Relaxed structures from a DFT study of interstitial H in SnO (P4/nmm)

They can include metastable forms, forms that only their symmetry keeps from distorting, and reference structures, such as a clean host or a free molecule. Many lattices were held, and may come from another functional. Learned potentials proposed many of the starting structures, and made any amorphous part.

A supercell with the defect (1 H, 60 O and 60 Sn atoms, charge +1), relaxed in r2SCAN:
121
Lattice="-3.8079 -7.6159 9.8774 7.6159 3.8079 9.8774 -7.6159 11.4238 0" pbc="T T T"
Sn -2.794 4.834 1.16
Sn -6.688 8.546 1.156
Sn -0.976 -1.01 3.742
Sn -4.75 6.66 3.747
Sn -4.783 10.433 3.743
Sn -4.702 2.892 3.768
Sn -0.931 2.9 3.751
Sn -0.893 6.726 3.799
O -0.942 0.937 4.817
O -2.855 -0.972 4.931
O 2.805 0.909 4.916
O -4.688 1.002 4.932
O -2.781 2.907 4.94
O 0.943 2.863 4.939
O -4.716 4.782 4.929
O -0.896 4.839 4.918
O -6.665 6.623 4.896
O -2.822 6.708 4.887
O -8.596 8.505 4.937
O -4.779 8.551 4.904
O -6.703 10.423 4.909
O -2.866 10.449 4.88
O -0.913 8.592 5
Sn 0.927 0.922 5.995
Sn -2.887 -2.885 6.068
Sn -2.795 0.968 6.059
Sn -6.642 4.759 6.073
Sn -2.818 4.813 6.071
Sn 0.992 4.789 6.081
Sn -6.675 8.521 6.065
Sn -2.868 8.575 6.074
Sn -2.88 12.331 6.075
H 0.153 0.97 8.392
Sn -0.957 -1.245 8.647
Sn -0.933 3.186 8.649
Sn -4.692 -0.893 8.736
Sn -8.598 2.839 8.72
Sn -4.695 2.839 8.739
Sn 2.841 2.913 8.73
Sn -4.744 6.629 8.726
Sn 2.926 6.738 8.728
Sn -4.824 10.416 8.72
Sn -0.98 10.467 8.734
Sn -1.003 14.228 8.716
Sn -8.595 6.54 8.756
Sn -0.962 6.763 8.759
O -0.475 0.99 9.158
O -6.613 -0.88 9.842
O -6.648 2.836 9.825
O 6.605 4.702 9.833
O 1.005 6.742 9.838
O -2.931 10.469 9.85
O -2.926 -4.83 9.929
O -0.992 -3.024 9.916
O -4.66 -2.755 9.851
O 0.861 -1.088 9.915
O -2.665 -0.839 9.906
O 2.733 0.932 9.864
O -8.583 0.961 9.881
O -10.521 2.818 9.863
O -2.652 2.789 9.902
O 4.7 2.799 9.897
O 0.946 3.04 9.888
O -8.6 4.704 9.949
O -4.675 4.675 9.892
O 2.934 4.836 9.862
O -6.638 6.559 9.868
O -2.895 6.697 9.928
O 4.842 6.741 9.933
O -4.799 8.54 9.875
O -0.98 8.598 9.943
O 2.922 8.628 9.906
O 0.956 10.464 9.857
O -0.992 12.331 9.91
O -4.698 0.989 10.005
O -0.954 4.923 9.961
Sn 0.903 0.962 10.927
Sn 4.701 0.922 11.036
Sn -6.694 0.974 11.043
Sn -6.641 4.696 11.037
Sn 4.779 4.769 11.038
Sn 0.99 8.604 11.042
Sn -2.923 -6.733 11.05
Sn -2.852 -2.899 11.07
Sn 0.953 -2.943 11.062
Sn -2.89 0.975 11.104
Sn -2.833 4.8 11.094
Sn 1.012 4.869 11.055
Sn -2.907 8.589 11.059
Sn -0.957 -4.776 13.646
Sn 2.802 -0.964 13.658
Sn -0.9 -0.931 13.676
Sn -4.722 2.84 13.683
Sn -0.907 2.919 13.685
Sn 2.866 2.888 13.662
Sn -4.778 6.626 13.654
Sn -0.962 6.675 13.674
Sn -0.98 10.433 13.651
O -0.932 -2.88 14.785
O 2.802 -2.889 14.781
O 4.695 -0.985 14.783
O -2.784 -0.897 14.824
O -0.88 1.006 14.811
O 2.831 0.965 14.78
O -2.812 2.873 14.832
O 0.998 2.936 14.844
O -4.763 4.714 14.824
O -6.688 6.599 14.804
O -2.892 6.654 14.82
O 0.99 6.694 14.765
O -0.978 8.556 14.849
O 0.951 -0.951 14.893
O -0.935 4.815 14.865
Sn 0.944 -2.892 15.973
Sn -2.79 0.985 15.995
Sn 0.981 0.991 15.99
Sn -2.856 4.768 15.993
Sn 0.999 4.822 15.973
Sn -2.906 8.551 15.962
Sn 2.862 -0.958 18.603
Sn -0.933 2.881 18.589
